Relaxed structures: CuSn with Ag on 3 of 10 Cu sites and In on 5 of 10 Sn sites

The cell and atoms relaxed within their starting symmetry. The learned potential PET-MAD chose the sites of any additives.

The crystal (Ag3Cu7In5Sn5), relaxed in r2SCAN:
20
Lattice="6.6989 -0.0079 0.0813 -0.0083 7.2082 0.0022 0.0405 -3.6014 8.1716" pbc="T T T"
Cu 3.382 3.585 0.104
In 0.998 4.828 0.883
In 4.37 5.973 0.861
Cu 1.988 0.039 1.597
Cu 5.366 3.544 1.693
Sn 2.963 2.455 2.396
Sn 6.387 1.159 2.483
Cu 0.62 3.49 3.232
Ag 3.945 0.012 3.394
In 1.498 -1.242 3.906
In 5.142 4.77 4.141
Ag 2.697 3.597 4.94
Cu 6.057 0.01 4.968
Sn 0.224 2.448 5.726
In 3.902 1.227 5.963
Ag 1.442 -0.001 6.496
Cu 4.761 3.68 6.668
Sn 5.691 -1.186 7.436
Sn 2.465 -2.434 7.472
Cu 0.067 -3.566 8.152
